Relaxed point defects in AlHgSiAs3 (C222)

Each is one defect in a periodic cell, named by the atoms that it adds and removes. Nearby atoms may have rearranged, and its site needn't be the most stable one. Unless it was free, the lattice is the bulk crystal's, which may come from another functional.

One interstitial H atom (Al8As24HHg8Si8, charge +1), loosely relaxed in r2SCAN+rVV10:
49
Lattice="8.3793 -2.8546 -5.8722 8.3793 -2.8546 5.8722 -8.3793 -8.5638 0" pbc="T T T"
As 1.38 -10.117 -4.401
As 7.016 -4.204 -4.372
As 4.242 -7.134 -4.265
Si 2.753 -11.524 -3.059
Si 5.694 -8.561 -3.056
Si 2.819 -5.751 -2.963
Al 8.387 -5.748 -2.982
Si 5.615 -2.87 -2.974
Al 0.027 -8.622 -2.949
As 4.249 -10.081 -1.853
As 4.127 -4.227 -1.71
As -1.397 -10.092 -1.551
H 3.198 -8.985 -1.568
As 7.016 -7.261 -1.557
As 9.745 -4.216 -1.575
As 1.434 -7.109 -1.534
As -1.332 -4.398 -1.525
Hg 5.629 -5.588 -0.167
Hg -2.864 -8.542 -0.077
Al 8.368 -2.879 -0.068
Al 8.323 -14.248 -0.04
Hg 11.166 -11.383 0.007
Al 8.401 -8.589 -0.036
Al 0.045 -5.749 -0.035
Hg 11.13 -5.725 -0.015
Hg 2.716 -2.845 -0.009
Hg 5.455 -11.35 0.111
Hg 2.648 -8.292 0.474
As 1.33 -10.169 1.53
As 7.054 -9.915 1.519
As 9.765 -7.29 1.514
As -1.341 -7.104 1.455
As 1.391 -4.432 1.512
As 7.045 -4.204 1.507
As 4.22 -1.479 1.582
As 4.4 -6.99 1.703
As 12.518 -4.325 1.663
Si 2.78 -11.442 2.948
Al -0.017 -8.597 2.938
Si 5.663 -8.587 2.942
Si 2.826 -5.696 2.946
Al 8.406 -5.746 2.91
Si 5.627 -2.858 2.908
As 4.153 -9.947 4.173
As 4.197 -4.236 4.208
As 1.387 -7.049 4.301
As 9.705 -4.169 4.33
As -1.474 -10.013 4.367
Hg 5.598 -5.687 5.804

One interstitial H atom (Al8As24HHg8Si8, charge -1), loosely relaxed in r2SCAN+rVV10:
49
Lattice="8.3793 -2.8546 -5.8722 8.3793 -2.8546 5.8722 -8.3793 -8.5638 0" pbc="T T T"
Hg 2.806 -8.559 -5.819
As 7.118 -4.326 -4.376
As 1.408 -10.144 -4.335
H -1.463 -10.115 -4.163
As 4.22 -7.16 -4.172
Si 6.111 -2.463 -3.268
Si 2.82 -11.455 -2.941
Al 0.033 -8.615 -2.917
Si 5.667 -8.573 -2.927
Al 8.434 -5.779 -2.902
Si 2.857 -5.703 -2.859
As 4.317 -4.143 -1.899
As 4.124 -9.904 -1.708
As 9.766 -9.913 -1.509
As 7.007 -7.234 -1.465
As 1.384 -7.033 -1.529
As -1.371 -4.374 -1.468
As 9.757 -4.184 -1.515
As 6.957 -12.916 -1.442
As -1.288 -9.996 -1.373
Hg 5.422 -5.579 -0.111
Hg 2.837 -3.031 -0.127
Hg 5.33 -11.346 -0.005
Al 8.374 -8.609 0.03
Hg 13.857 -8.548 0.003
Hg 11.075 -5.761 0.043
Al 0.012 -5.747 0.024
Al 0.017 -0.037 0.011
Hg -2.952 -8.566 0.073
Hg 2.758 -8.501 0.083
Al 8.409 -2.886 0.058
As 6.998 -9.975 1.523
As -1.363 -7.1 1.539
As 1.418 -4.434 1.54
As 7.014 -4.255 1.535
As 1.395 -10.112 1.574
As 9.745 -7.315 1.584
As 4.278 -7.135 1.669
As 12.519 -4.314 1.666
As 4.146 -1.548 1.67
Si 5.679 -8.588 2.946
Si 2.826 -5.755 2.947
Si 2.813 -11.43 2.958
Al -0.004 -8.609 2.987
Al 8.408 -5.734 2.968
Si 5.662 -2.87 2.956
As 4.201 -9.961 4.213
As 4.169 -4.251 4.217
As 9.783 -4.185 4.356
